Relaxed structures: I-42d MgGeAs2(110) on P4/nmm LaOF(100)

1 cell of MgGeAs2(110) on 2 of LaOF(100), with [1-1-1] along [011]; the film is strained by +4.7% and −3.4% in the plane and −1.1% along its normal. The learned potential PET-MAD placed the film on the substrate, for up to three pairs of terminations. DFT then relaxed up to 6 Å on each side of the interface, with the rest of the substrate held and the rest of the film rigid, and the same atoms of each slab alone.

The interface (22 As, 18 F, 11 Ge, 18 La, 11 Mg and 18 O atoms), relaxed in r2SCAN+rVV10:
98
Lattice="4.0587 5.7971 0 -4.0587 5.7971 0 0 0 53.76" pbc="T T F"
O 0.004 0.122 7.203
O 0.004 5.92 7.203
F 0.007 2.889 7.275
La -2.03 7.093 7.292
La 2.029 7.093 7.292
F 0.007 8.686 7.275
La -0.001 4.572 9.132
La -0.001 10.369 9.132
F -2.029 2.913 9.223
F 2.03 2.913 9.223
O -2.031 5.85 9.201
O 2.028 5.85 9.201
O 0 5.788 11.249
O 0 11.585 11.249
F 0 2.899 11.255
La -2.031 7.045 11.289
La 2.028 7.045 11.289
F 0 8.696 11.255
F -2.029 2.899 13.291
F 2.029 2.899 13.291
La 0 4.543 13.291
O -2.029 5.797 13.291
O 2.029 5.797 13.291
La 0 10.34 13.291
O 0 0 15.321
F 0 2.899 15.321
O 0 5.797 15.321
La -2.029 7.052 15.321
La 2.029 7.052 15.321
F 0 8.696 15.321
F -2.029 2.899 17.35
F 2.029 2.899 17.35
La 0 4.543 17.35
O -2.029 5.797 17.35
O 2.029 5.797 17.35
La 0 10.34 17.35
F 0.021 2.896 19.341
O 0.008 5.791 19.418
O 4.048 5.786 19.395
La -2.032 7.067 19.362
La 2.03 7.066 19.384
F -0.02 8.703 19.36
F -2.01 3.022 21.182
F 2.012 2.972 21.291
O -2.056 5.849 21.431
La 0.021 10.325 21.414
La -0.025 4.543 21.469
O 2.052 5.839 21.505
F 0.094 8.358 22.79
F -0.093 2.542 22.89
La -2 7.186 23.319
La 1.995 7.001 23.455
O -0.097 5.841 23.634
O -3.939 5.767 23.775
As 2.074 3.745 25.232
Mg -0.04 5.066 25.442
Ge -0.041 10.778 25.445
As -2.136 3.611 25.493
As -0.019 0.886 27.234
As 0.032 6.685 27.528
Ge 2.034 8.072 27.497
Mg -2.038 8.273 27.45
As -1.959 3.764 29.435
Ge -0.027 5.243 29.512
Mg 0.012 11.098 29.468
As 1.941 3.819 29.646
As -0.102 6.678 31.491
Ge -2.046 8.138 31.594
Mg 2.01 8.163 31.594
As 0.065 0.884 31.695
As 2.099 3.781 33.569
Mg -0.015 5.263 33.671
Ge -0.013 11.038 33.669
As -2.129 3.78 33.774
As -0.102 0.881 35.646
Ge 2.012 8.138 35.749
Mg -2.049 8.163 35.749
As 0.065 6.681 35.85
As -1.96 3.781 37.723
Ge -0.013 5.241 37.824
Mg -0.015 11.06 37.826
As 1.93 3.78 37.929
As -0.102 6.678 39.801
Ge -2.046 8.138 39.904
Mg 2.01 8.163 39.904
As 0.065 0.884 40.005
As 2.111 3.766 41.916
Mg -0.022 5.26 41.972
Ge 0.012 11.026 41.965
As -2.117 3.747 42.089
As -0.071 0.904 43.913
Ge 1.986 8.084 44.078
As 0.004 6.661 44.196
Mg -2.057 8.232 44.204
Ge 0.155 4.747 45.656
Mg -0.009 10.713 45.758
As -1.867 3.531 46.171
As 1.965 3.669 46.556

The strained slab of I-42d MgGeAs2(110) alone (22 As, 11 Ge and 11 Mg atoms), relaxed in r2SCAN+rVV10:
44
Lattice="4.0587 5.7971 0 -4.0587 5.7971 0 0 0 35.84" pbc="T T F"
As 2.07 3.652 7.104
As -2.241 3.541 7.509
Mg -0.028 4.915 7.903
Ge -0.207 10.567 8.008
As -0.045 0.889 9.455
Mg -2.014 8.248 9.472
Ge 2.024 8.104 9.596
As 0.04 6.696 9.754
As -1.977 3.755 11.583
Ge -0.044 5.23 11.707
Mg -0.014 11.067 11.685
As 1.909 3.77 11.757
As -0.115 6.683 13.662
Ge -2.059 8.143 13.765
Mg 1.997 8.168 13.764
As 0.052 0.889 13.866
As 2.086 3.786 15.739
Mg -0.028 5.268 15.841
Ge -0.026 11.043 15.84
As -2.142 3.785 15.944
As -0.115 0.886 17.817
Ge 1.999 8.143 17.92
Mg -2.062 8.168 17.919
As 0.052 6.686 18.02
As -1.973 3.786 19.894
Ge -0.026 5.246 19.995
Mg -0.028 11.066 19.996
As 1.917 3.785 20.099
As -0.115 6.683 21.971
Ge -2.059 8.143 22.075
Mg 1.997 8.168 22.074
As 0.052 0.889 22.175
As 2.098 3.771 24.086
Mg -0.035 5.265 24.142
Ge -0.001 11.031 24.136
As -2.13 3.752 24.26
As -0.084 0.909 26.083
Ge 1.973 8.089 26.248
As -0.009 6.666 26.366
Mg -2.07 8.237 26.375
Ge 0.142 4.752 27.826
Mg -0.022 10.718 27.929
As -1.879 3.536 28.342
As 1.952 3.674 28.726
